Relaxed structures from a DFT study of these cases:
- a Ga vacancy with added 3 H near the interface of amorphous Al2O3 on amorphous InGaZnO4
- a Ga vacancy near the interface of amorphous Al2O3 on amorphous InGaZnO4

They can include metastable forms and reference structures, such as a clean host or a free molecule. Learned potentials proposed many of the starting structures, and made any amorphous part.

A periodic cell (Al52Ga19H3In20O158Zn20, charge +2), relaxed in HSE06:
272
Lattice="11 0 0 0 11 0 0 0 25.6374" pbc="T T T"
O 7.576 9.481 0.24
Ga 8.302 3.758 0.317
O 0.267 9.931 0.255
In 2.589 3.954 0.511
O 5.688 7.205 0.647
Zn 6.927 0.249 0.66
Zn 3.553 0.552 0.678
In 9.411 9.097 1.047
Ga 5.689 5.32 1.058
O 8.989 5.324 1.09
In 10.957 6.146 1.142
In 3.573 7.519 1.074
O 1.396 7.729 1.136
O 5.856 3.236 1.173
O 3.841 5.396 1.325
O 9.086 2.669 1.61
Zn 10.99 2.902 1.633
O 3.35 9.842 1.625
O 3.084 2.206 1.659
O 0.418 0.977 1.757
Zn 1.474 9.667 1.828
O 0.923 4.486 2.191
O 5.843 0.297 2.354
O 9.668 7.546 2.502
O 8.821 10.582 2.494
Ga 5.795 2.121 2.559
O 6.371 5.569 2.849
Zn 8.443 5.816 2.925
Ga 10.386 0.303 3.101
O 4.279 7.718 3.08
Ga 2.838 1.999 3.447
Zn 8.854 2.848 3.505
O 0.428 9.735 3.497
In 4.271 9.892 3.501
O 1.076 6.713 3.729
O 7.139 2.109 3.831
O 4.591 2.676 3.881
Zn 4.957 4.684 3.912
Ga 10.769 7.983 3.91
Ga 1.343 4.873 3.971
In 7.381 10.93 4.102
O 2.921 0.363 4.24
O 9.345 4.533 4.243
Zn 2.886 7.114 4.275
In 5.996 7.329 4.255
O 1.65 3.014 4.362
O 6.038 9.392 4.429
O 10.115 1.448 4.513
O 3.208 5.181 4.593
O 7.896 6.877 4.904
Zn 1.591 10.131 5.061
O 2.978 8.816 5.158
Ga 5.734 2.43 5.455
O 6.138 4.25 5.514
O 8.742 10.11 5.497
Zn 0.119 2.929 5.622
O 10.626 8.135 5.705
O 6.605 0.917 5.927
O 0.852 4.904 5.913
In 8.259 5.002 5.896
O 5.06 6.825 6.115
In 2.782 4.024 6.362
In 8.629 8.222 6.409
In 9.802 0.497 6.549
O 4.179 2.352 6.588
Zn 0.271 6.568 6.672
O 0.84 10.695 6.772
In 3.883 8.277 6.94
Zn 2.781 0.903 7.025
O 1.54 2.495 7.131
O 9.783 2.557 7.055
Zn 5.621 5.266 7.242
O 9.359 6.347 7.293
O 4.19 10.372 7.32
O 1.695 7.729 7.638
O 7.024 8.806 7.62
In 6.414 10.819 7.6
O 7.504 4.354 7.714
Ga 0.795 9.344 8.036
O 3.944 4.461 8.109
O 8.438 0.376 8.217
In 8.117 2.503 8.468
Ga 4.397 2.624 8.53
O 6.094 1.892 8.669
In 0.273 2.936 8.724
O 10.158 9.084 8.843
Zn 8.627 5.471 8.906
O 4.284 8.309 9.039
O 3.312 1.105 9.082
O 5.89 5.934 9.128
Ga 3.839 10.167 9.19
O 10.985 0.983 9.345
In 6.41 7.879 9.335
O 1.994 9.7 9.499
O 9.511 3.814 9.591
Zn 2.074 7.516 9.556
O 5.674 10.585 9.764
O 1.628 3.784 10.052
Ga 4.507 5.21 10.055
In 9.406 10.911 10.134
Zn 1.625 0.539 10.163
O 8.255 6.934 10.163
Ga 9.877 7.851 10.25
O 4.538 3.348 10.391
O 0.361 6.823 10.42
Zn 6.116 1.468 10.623
O 8.128 1.59 10.612
O 3.049 6.3 10.648
O 6.416 9.639 10.555
Ga 2.903 2.996 11.201
O 9.419 9.19 11.471
In 9.111 3.093 11.585
In 1.095 5.196 11.565
O 2.375 1.354 11.724
O 5.27 5.912 11.841
Zn 7.238 6.276 11.946
Ga 4.039 7.286 11.935
O 3.886 9.169 11.968
O 10.697 0.369 12.145
O 5.496 0.951 12.323
O 10.928 3.422 12.352
O 8.143 4.686 12.457
H 7.724 8.526 12.462
Zn 5.666 9.953 12.479
O 2.774 4.188 12.575
O 6.902 8.065 12.687
Ga 10.495 9.716 12.918
Ga 1.108 1.218 13.012
O 0.767 8.406 13.3
Zn 4.37 4.739 13.44
Ga 2.595 9.146 13.374
O 0.427 5.573 13.515
O 3.212 7.265 13.539
Ga 6.104 1.866 13.74
O 7.989 2.147 13.743
O 5.945 3.705 13.909
O 1.731 10.731 13.944
Al 10.998 3.945 14.12
Al 7.752 4.085 14.078
H 7.468 10.009 14.228
O 6.555 10.325 14.288
O 0.57 2.206 14.431
Al 0.675 7.003 14.435
O 9.53 10.107 14.472
H 6.122 7.811 14.569
O 9.382 3.847 14.937
In 9.371 1.204 15.039
O 7.405 5.621 15.033
O 3.205 9.178 15.174
O 4.126 5.634 15.338
O 10.15 7.283 15.294
Al 3.586 7.426 15.382
O 5.664 7.582 15.399
O 5.41 1.468 15.462
O 1.9 6.706 15.648
Al 2.022 10.38 15.744
O 3.043 3.349 15.778
Al 9.837 8.986 15.841
O 0.679 4.22 15.921
Al 5.8 5.714 15.923
Al 6.257 10.996 15.931
Al 8.675 6.501 15.971
Al 1.358 2.486 16.133
Al 2.414 5.01 16.058
O 2.208 0.987 16.342
O 8.244 8.256 16.332
O 7.931 0.345 16.383
Al 4.584 2.769 16.438
O 0.433 9.645 16.351
O 10.514 1.934 16.665
Al 9.79 3.643 16.764
O 5.753 4.11 16.793
O 5.543 9.719 16.873
Al 6.601 8.237 17.006
O 8.951 5.229 17.189
O 8.084 2.877 17.311
O 3.885 7.604 17.307
O 6.661 6.394 17.429
Al 7.285 4.408 17.664
O 2.699 10.127 17.65
O 2.457 5.206 17.824
Al 7.927 1.238 17.92
O 4.265 1.952 17.946
Al 4.151 9.251 17.86
O 1.541 2.626 18.074
Al 0.92 9.592 18.105
Al 2.607 1.06 18.18
Al 2.679 6.849 18.387
O 10.341 3.591 18.549
O 6.463 0.568 18.634
O 1.356 7.963 18.576
Al 10.893 1.836 18.69
Al 1.166 4.323 18.741
O 10.21 9.139 18.69
O 0.888 0.24 18.83
O 6.801 8.508 18.76
O 9.332 0.892 18.888
O 0.151 5.784 18.989
Al 7.232 6.797 19.224
Al 9.482 5.093 19.31
O 7.501 4.777 19.375
O 8.964 6.857 19.407
Al 10.702 7.482 19.361
Al 5.094 1.523 19.494
O 4.544 9.327 19.629
Al 9.474 10.347 19.732
Al 6.368 9.969 19.829
O 3.334 0.87 19.89
O 3.452 6.726 19.969
O 1.921 4.25 20.395
O 5.945 6.393 20.378
O 0.487 1.95 20.461
O 5.989 2.812 20.463
O 7.972 10.224 20.544
Al 0.979 0.225 20.748
Al 6.15 4.63 20.832
Al 4.841 7.766 20.763
O 5.556 0.359 20.879
O 2.052 9.773 20.868
O 9.793 4.712 21.009
Al 3.749 10.459 20.967
Al 2.966 5.492 21.123
O 0.111 7.497 21.079
O 10.441 10.429 21.142
Al 1.325 3.007 21.527
O 6.202 8.796 21.454
O 4.394 4.583 21.676
Al 6.603 1.666 21.834
Al 1.661 8.2 21.817
Al 0.077 5.795 21.879
O 3.618 8.278 22.015
O 1.844 6.31 22.203
Al 7.586 9.631 22.163
O 8.261 2.359 22.27
O 7.191 4.872 22.328
Al 8.867 4.211 22.436
O 2.718 2.462 22.528
O 1.008 0.515 22.553
O 0.484 4.006 22.673
O 3.868 10.941 22.768
Al 4.158 3.376 22.947
Al 10.613 10.276 22.912
O 6.98 0.119 23.014
O 9.059 9.095 23.008
O 5.614 2.398 23.142
O 9.792 5.946 23.136
Al 2.48 0.864 23.329
O 0.778 8.903 23.306
O 5.035 6.477 23.598
Al 4.152 7.941 23.646
Al 6.58 5.785 23.727
Al 5.349 10.855 23.745
Al 9.283 7.481 23.778
Al 8.711 1.742 23.883
O 10.001 0.551 24.207
O 9.328 3.548 24.217
O 7.584 7.186 24.204
O 5.372 9.15 24.25
Al 0.113 3.942 24.353
O 4.075 3.49 24.707
O 2.838 8.076 24.781
O 2.147 0.535 24.982
Al 5.723 2.654 25.031
Al 1.05 8.42 25.03
O 6.7 4.633 25.111
O 5.201 0.823 25.238
O 7.507 1.971 25.185
O 1.018 5.143 25.238
O 10.279 7.684 25.235
Al 6.556 8.238 25.204
O 0.593 2.582 25.358
Al 0.446 0.759 25.519

A periodic cell (Al52Ga19H3In20O158Zn20, charge +1, net moment 1 μB), relaxed in HSE06:
272
Lattice="11 0 0 0 11 0 0 0 25.6374" pbc="T T T"
O 7.571 9.475 0.23
O 0.257 9.924 0.243
Ga 8.292 3.756 0.316
In 2.575 3.96 0.506
O 5.687 7.197 0.631
Zn 6.915 0.24 0.665
Zn 3.537 0.562 0.68
Ga 5.68 5.315 1.062
O 8.983 5.327 1.076
In 10.954 6.143 1.145
In 3.571 7.526 1.059
O 1.392 7.727 1.12
In 9.405 9.092 1.051
O 5.847 3.23 1.173
O 3.831 5.405 1.295
O 9.075 2.676 1.613
Zn 10.984 2.899 1.631
O 3.345 9.834 1.6
O 0.395 0.971 1.742
O 3.07 2.218 1.651
Zn 1.469 9.664 1.821
O 0.924 4.483 2.179
O 5.834 0.302 2.345
O 9.671 7.541 2.501
O 8.811 10.578 2.49
Ga 5.812 2.122 2.57
O 6.378 5.568 2.841
Zn 8.447 5.811 2.925
Ga 10.378 0.296 3.1
O 4.298 7.717 3.055
Ga 2.856 2.021 3.447
Zn 8.871 2.848 3.521
O 0.425 9.732 3.486
In 4.271 9.892 3.481
O 1.083 6.711 3.698
O 7.157 2.094 3.837
O 4.61 2.679 3.888
Ga 10.774 7.978 3.916
Zn 4.996 4.684 3.952
Ga 1.353 4.874 3.969
In 7.387 10.927 4.129
O 2.92 0.367 4.189
O 9.35 4.545 4.235
Zn 2.899 7.111 4.245
In 6.014 7.337 4.249
O 1.641 3.016 4.345
O 6.037 9.395 4.411
O 10.122 1.452 4.504
O 3.223 5.18 4.568
O 7.906 6.887 4.92
O 2.972 8.826 5.102
Zn 1.601 10.162 5.051
Ga 5.755 2.434 5.486
O 6.179 4.253 5.522
O 8.76 10.102 5.496
Zn 0.165 2.939 5.65
O 10.635 8.132 5.704
O 0.887 4.929 5.907
In 8.287 5.009 5.91
O 6.616 0.908 5.95
O 5.056 6.843 6.086
In 2.827 4.082 6.386
In 8.648 8.222 6.448
In 9.811 0.515 6.539
O 4.201 2.39 6.592
Zn 0.309 6.588 6.7
O 0.838 10.724 6.747
In 3.876 8.313 6.896
O 9.805 2.595 7.044
Zn 2.815 0.95 7.054
O 1.573 2.55 7.153
Zn 5.669 5.366 7.293
O 9.398 6.339 7.296
O 4.167 10.407 7.261
O 1.724 7.749 7.623
O 7.509 4.391 7.735
O 7.083 8.811 7.694
In 6.443 10.832 7.659
Ga 0.842 9.368 8.018
O 4.01 4.524 8.082
O 8.501 0.404 8.214
In 8.155 2.53 8.475
Ga 4.455 2.699 8.549
O 6.14 1.927 8.655
In 0.306 3.004 8.748
Zn 8.601 5.524 8.922
O 10.213 9.117 8.851
O 4.231 8.316 8.973
O 3.374 1.181 9.081
O 5.958 6.072 9.174
Ga 3.934 10.226 9.156
O 0.069 1.055 9.369
O 2.05 9.782 9.422
In 6.354 8.097 9.482
O 9.519 3.829 9.609
Zn 2.271 7.63 9.568
O 5.739 10.417 9.701
Zn 1.734 0.579 10.134
O 1.644 3.866 10.091
Ga 4.641 5.278 10.149
In 9.523 10.928 10.135
O 8.348 6.971 10.189
Ga 9.98 7.868 10.265
O 4.542 3.422 10.38
O 0.511 6.904 10.398
Zn 6.206 1.229 10.512
O 8.167 1.542 10.595
O 3.211 6.405 10.727
Ga 2.934 3.037 11.21
O 9.521 9.194 11.492
In 9.168 3.017 11.583
In 1.288 5.352 11.569
O 5.999 8.436 11.576
O 2.359 1.405 11.75
Zn 7.356 6.182 11.838
O 5.398 5.821 11.907
Ga 4.351 7.462 11.91
O 3.571 9.332 11.85
O 10.532 0.452 12.121
O 5.437 1.074 12.239
Zn 5.287 10.169 12.329
O 0 3.225 12.394
H 8.141 8.405 12.438
O 8.214 4.594 12.466
O 2.798 4.215 12.608
Ga 0.931 1.401 12.876
O 7.538 7.832 12.96
Ga 10.608 9.793 12.967
O 0.736 8.282 13.277
Ga 2.487 9.083 13.314
Zn 4.428 4.828 13.392
O 0.344 5.512 13.444
O 3.476 7.348 13.5
Ga 6.08 1.896 13.7
O 7.961 2.105 13.759
O 1.412 10.667 13.822
O 5.945 3.711 13.947
H 7.157 9.737 14.003
Al 10.982 3.892 14.125
Al 7.752 4.05 14.081
O 6.34 10.224 14.166
Al 0.58 6.918 14.418
O 0.51 2.138 14.49
O 9.528 10.071 14.47
H 6.117 7.786 14.609
In 9.357 1.144 15.021
O 9.367 3.815 14.953
O 7.384 5.576 15.056
O 3.069 9.201 15.126
O 4.114 5.618 15.347
O 10.111 7.223 15.331
Al 3.581 7.441 15.333
O 5.37 1.425 15.401
O 5.65 7.558 15.425
O 1.905 6.662 15.515
Al 1.848 10.383 15.613
O 3.029 3.304 15.778
Al 9.785 8.944 15.825
Al 6.2 10.926 15.813
O 0.687 4.203 15.885
Al 5.777 5.666 15.929
Al 2.426 4.983 16.011
Al 8.628 6.462 15.999
Al 1.341 2.46 16.13
O 7.854 0.298 16.329
O 2.154 0.929 16.304
O 8.206 8.223 16.344
Al 4.568 2.716 16.414
O 0.368 9.616 16.358
O 10.466 1.899 16.688
Al 9.728 3.586 16.771
O 5.715 4.067 16.814
O 5.515 9.703 16.855
Al 6.564 8.214 17.016
O 8.911 5.182 17.212
O 8.037 2.829 17.317
O 3.838 7.615 17.271
O 6.629 6.362 17.441
Al 7.244 4.359 17.682
O 2.666 10.122 17.704
O 2.421 5.201 17.784
Al 4.118 9.255 17.847
Al 7.876 1.172 17.882
O 4.243 1.881 17.917
O 1.522 2.591 18.053
Al 0.903 9.57 18.098
Al 2.578 1.002 18.157
Al 2.659 6.835 18.361
O 10.317 3.563 18.543
O 1.323 7.929 18.55
O 6.437 0.526 18.657
Al 10.854 1.803 18.67
Al 1.147 4.298 18.711
O 10.19 9.112 18.701
O 0.84 0.219 18.828
O 6.77 8.483 18.764
O 9.286 0.852 18.863
O 0.127 5.755 18.986
Al 7.206 6.77 19.222
Al 9.459 5.065 19.298
Al 10.678 7.456 19.349
O 7.47 4.744 19.387
O 8.938 6.828 19.396
Al 5.061 1.49 19.486
O 4.524 9.309 19.623
Al 9.45 10.324 19.729
Al 6.344 9.952 19.828
O 3.298 0.857 19.892
O 3.437 6.706 19.942
O 1.91 4.225 20.366
O 5.921 6.373 20.378
O 0.456 1.936 20.45
O 5.953 2.788 20.456
O 7.95 10.195 20.545
Al 0.954 0.212 20.737
Al 4.821 7.751 20.748
Al 6.125 4.608 20.829
O 5.522 0.337 20.886
O 2.023 9.752 20.859
O 9.766 4.693 21.003
Al 3.72 10.439 20.962
Al 2.946 5.473 21.098
O 0.084 7.48 21.069
O 10.413 10.424 21.141
Al 1.309 2.991 21.507
O 6.178 8.775 21.456
O 4.37 4.568 21.667
Al 6.575 1.646 21.826
Al 1.636 8.183 21.806
Al 0.054 5.777 21.864
O 3.595 8.26 21.999
O 1.825 6.292 22.176
Al 7.563 9.611 22.163
O 8.235 2.343 22.261
O 7.166 4.855 22.325
Al 8.84 4.191 22.427
O 0.991 0.5 22.545
O 2.699 2.449 22.518
O 0.474 3.996 22.657
O 3.842 10.92 22.769
Al 4.138 3.363 22.941
Al 10.593 10.265 22.907
O 6.96 0.105 23.009
O 9.04 9.083 23.006
O 5.594 2.384 23.136
O 9.779 5.935 23.13
Al 2.46 0.854 23.323
O 0.756 8.887 23.296
O 5.018 6.465 23.584
Al 4.14 7.933 23.63
Al 6.562 5.775 23.723
Al 5.328 10.846 23.741
Al 9.273 7.469 23.775
Al 8.691 1.731 23.877
O 9.981 0.541 24.198
O 9.31 3.538 24.2
O 7.57 7.176 24.19
O 5.361 9.139 24.241
Al 0.096 3.938 24.339
O 4.06 3.481 24.7
O 2.826 8.072 24.761
O 2.131 0.538 24.978
Al 5.709 2.646 25.031
Al 1.037 8.413 25.022
O 6.687 4.624 25.106
O 5.185 0.816 25.232
O 7.493 1.963 25.182
O 1.001 5.139 25.223
O 10.265 7.677 25.232
Al 6.552 8.233 25.194
O 0.568 2.578 25.345
Al 0.427 0.755 25.514

A periodic cell (Al52Ga19H3In20O158Zn20), relaxed in HSE06:
272
Lattice="11 0 0 0 11 0 0 0 25.6374" pbc="T T T"
O 7.573 9.476 0.215
O 0.262 9.924 0.233
Ga 8.306 3.768 0.299
In 2.585 3.964 0.485
O 5.704 7.209 0.645
Zn 6.923 0.241 0.661
Zn 3.541 0.566 0.672
In 9.405 9.092 1.032
Ga 5.687 5.322 1.056
O 8.989 5.338 1.078
In 10.959 6.149 1.147
In 3.582 7.534 1.051
O 1.395 7.73 1.116
O 5.835 3.238 1.162
O 3.836 5.413 1.278
O 3.062 2.226 1.643
O 9.082 2.693 1.603
Zn 10.992 2.903 1.612
O 3.337 9.839 1.595
O 0.392 0.975 1.723
Zn 1.46 9.665 1.819
O 0.924 4.485 2.177
O 5.824 0.309 2.337
O 9.654 7.557 2.502
O 8.794 10.595 2.453
Ga 5.805 2.133 2.56
O 6.377 5.576 2.844
Zn 8.442 5.825 2.924
Ga 10.359 0.309 3.07
O 4.288 7.718 3.054
Ga 2.845 2.039 3.44
Zn 8.859 2.881 3.506
O 0.402 9.746 3.479
In 4.246 9.895 3.481
O 1.051 6.719 3.689
O 7.158 2.102 3.812
O 4.601 2.693 3.875
Ga 10.748 7.994 3.926
Zn 4.991 4.701 3.964
Ga 1.339 4.881 3.964
In 7.361 10.931 4.092
O 2.897 0.377 4.166
O 9.331 4.569 4.245
Zn 2.874 7.119 4.226
In 6.012 7.348 4.252
O 1.632 3.022 4.358
O 6.012 9.404 4.404
O 10.112 1.475 4.471
O 3.206 5.192 4.555
O 7.9 6.915 4.948
Zn 1.578 10.194 5.046
O 2.932 8.836 5.083
O 8.739 10.094 5.449
Ga 5.728 2.447 5.482
O 6.177 4.255 5.524
Zn 0.15 2.972 5.676
O 10.626 8.145 5.716
O 6.578 0.905 5.906
O 0.867 4.94 5.895
In 8.277 5.037 5.931
O 5.044 6.86 6.078
In 2.801 4.091 6.383
In 9.762 0.55 6.451
In 8.648 8.247 6.496
O 4.166 2.392 6.569
Zn 0.287 6.586 6.713
O 0.782 10.745 6.738
In 3.846 8.322 6.877
O 9.782 2.605 7.047
Zn 2.78 0.978 7.058
O 1.53 2.562 7.18
O 4.117 10.431 7.219
Zn 5.663 5.405 7.319
O 9.394 6.354 7.327
O 1.71 7.736 7.612
In 6.39 10.861 7.626
O 7.075 8.847 7.723
O 7.502 4.454 7.759
O 4.004 4.546 8.026
Ga 0.806 9.344 7.966
O 8.468 0.441 8.129
In 8.134 2.587 8.496
Ga 4.439 2.743 8.531
O 6.127 1.969 8.614
In 0.275 3.02 8.804
O 10.157 9.081 8.767
O 4.203 8.355 8.938
Zn 8.61 5.572 8.991
O 3.349 1.211 9.07
Ga 3.9 10.254 9.117
O 5.971 6.114 9.191
O 2.005 9.804 9.359
In 6.309 8.151 9.517
O 0.006 1.142 9.638
O 9.482 3.827 9.647
Zn 2.272 7.625 9.571
O 5.701 10.484 9.641
O 1.667 3.908 10.046
In 9.419 10.904 9.954
Zn 1.734 0.553 10.146
Ga 4.692 5.319 10.236
O 4.548 3.453 10.348
O 8.401 7.048 10.286
Ga 10.037 7.943 10.335
O 0.528 6.921 10.424
Zn 6.159 1.268 10.497
O 8.135 1.5 10.568
O 3.255 6.453 10.724
Ga 2.932 3.059 11.183
O 9.881 9.467 11.415
O 5.937 8.528 11.545
In 1.221 5.315 11.603
O 2.292 1.44 11.729
In 9.187 2.865 11.693
O 3.479 9.39 11.848
O 5.447 5.881 11.924
Zn 7.431 6.145 11.875
Ga 4.354 7.531 11.907
O 5.342 1.149 12.205
Zn 5.201 10.233 12.318
O 0.023 3.398 12.354
O 8.228 4.534 12.446
O 2.841 4.271 12.539
H 6.961 8.186 12.616
O 10.228 0.827 12.814
Ga 0.967 1.495 12.968
Ga 10.609 9.916 13.117
O 7.558 7.67 13.243
Ga 2.466 9.061 13.338
Zn 4.401 4.926 13.422
O 0.707 8.335 13.382
O 0.435 5.596 13.534
O 3.488 7.369 13.498
Ga 5.985 1.979 13.673
O 7.854 2.15 13.734
O 1.37 10.716 13.823
O 5.916 3.789 13.938
H 6.981 7.491 14.014
H 7.175 9.841 13.989
Al 0.057 3.982 14.142
Al 7.759 4.046 14.08
O 6.335 10.306 14.1
O 0.989 2.497 14.428
Al 0.619 6.984 14.54
O 9.459 9.984 14.559
In 9.296 1.121 14.894
O 9.427 3.753 14.889
O 7.458 5.536 15.102
O 3.105 9.252 15.112
O 4.113 5.613 15.342
Al 3.734 7.484 15.342
O 5.319 1.47 15.376
O 10.154 7.204 15.478
O 5.652 7.51 15.476
O 1.978 6.744 15.594
Al 1.873 10.407 15.624
Al 6.164 10.965 15.759
O 3.054 3.379 15.891
Al 5.799 5.722 15.907
Al 9.793 8.924 15.92
Al 1.418 2.518 16.149
O 0.654 4.28 16.053
Al 2.453 5.053 16.072
Al 8.63 6.473 16.099
O 7.811 0.345 16.275
O 2.193 0.951 16.309
Al 4.594 2.764 16.441
O 8.211 8.228 16.409
O 0.41 9.619 16.364
O 10.522 1.879 16.533
Al 9.819 3.585 16.716
O 5.736 4.097 16.815
O 5.502 9.761 16.829
Al 6.506 8.207 16.921
O 8.985 5.154 17.241
O 8.076 2.84 17.276
O 3.863 7.651 17.331
O 6.742 6.317 17.448
Al 7.284 4.374 17.65
O 2.686 10.139 17.724
Al 7.891 1.189 17.829
O 2.463 5.228 17.846
O 4.278 1.887 17.929
Al 4.15 9.287 17.857
O 1.542 2.575 18.075
Al 0.931 9.569 18.095
Al 2.612 1.01 18.153
Al 2.683 6.869 18.382
O 10.345 3.525 18.532
O 1.331 7.939 18.59
O 6.476 0.545 18.668
Al 10.884 1.793 18.663
Al 1.151 4.304 18.685
O 6.711 8.483 18.715
O 10.193 9.104 18.663
O 0.848 0.207 18.841
O 9.311 0.843 18.802
O 0.127 5.747 18.998
Al 7.213 6.796 19.182
Al 9.457 5.046 19.262
Al 10.677 7.45 19.341
O 7.494 4.707 19.384
O 8.941 6.829 19.393
Al 5.091 1.497 19.485
O 4.535 9.338 19.641
Al 9.469 10.327 19.691
Al 6.363 9.959 19.792
O 3.319 0.869 19.901
O 3.455 6.726 19.967
O 1.915 4.227 20.361
O 5.948 6.376 20.361
O 0.461 1.925 20.459
O 5.959 2.793 20.468
O 7.972 10.172 20.513
Al 0.964 0.206 20.734
Al 4.842 7.758 20.738
Al 6.163 4.614 20.795
O 5.552 0.341 20.891
O 2.04 9.757 20.87
O 9.772 4.69 20.985
Al 3.737 10.449 20.958
Al 2.958 5.471 21.088
O 0.085 7.487 21.066
O 10.417 10.42 21.123
Al 1.318 2.996 21.491
O 6.198 8.769 21.458
O 4.386 4.578 21.666
Al 6.587 1.651 21.816
Al 0.059 5.775 21.832
Al 1.65 8.177 21.793
O 3.612 8.259 22.003
Al 7.583 9.613 22.137
O 1.829 6.289 22.165
O 8.246 2.343 22.254
O 7.179 4.854 22.319
Al 8.853 4.189 22.408
O 2.705 2.447 22.511
O 0.995 0.485 22.55
O 0.478 3.991 22.647
O 3.857 10.926 22.767
Al 4.151 3.359 22.921
Al 10.6 10.256 22.89
O 6.99 0.105 23.007
O 9.052 9.081 22.996
O 5.605 2.374 23.136
O 9.796 5.929 23.12
Al 2.467 0.852 23.314
O 0.763 8.877 23.29
O 5.035 6.473 23.618
Al 4.151 7.939 23.627
Al 6.577 5.773 23.712
Al 5.348 10.851 23.73
Al 9.288 7.466 23.758
Al 8.689 1.723 23.868
O 9.984 0.538 24.192
O 9.314 3.539 24.196
O 7.587 7.172 24.185
O 5.367 9.146 24.241
Al 0.099 3.946 24.325
O 4.068 3.482 24.684
O 2.835 8.075 24.761
O 2.138 0.542 24.972
Al 5.713 2.644 25.023
Al 1.044 8.412 25.014
O 6.702 4.63 25.105
O 5.194 0.815 25.229
O 7.498 1.965 25.18
O 1.003 5.141 25.222
O 10.272 7.674 25.225
Al 6.558 8.227 25.18
O 0.574 2.582 25.33
Al 0.43 0.757 25.493
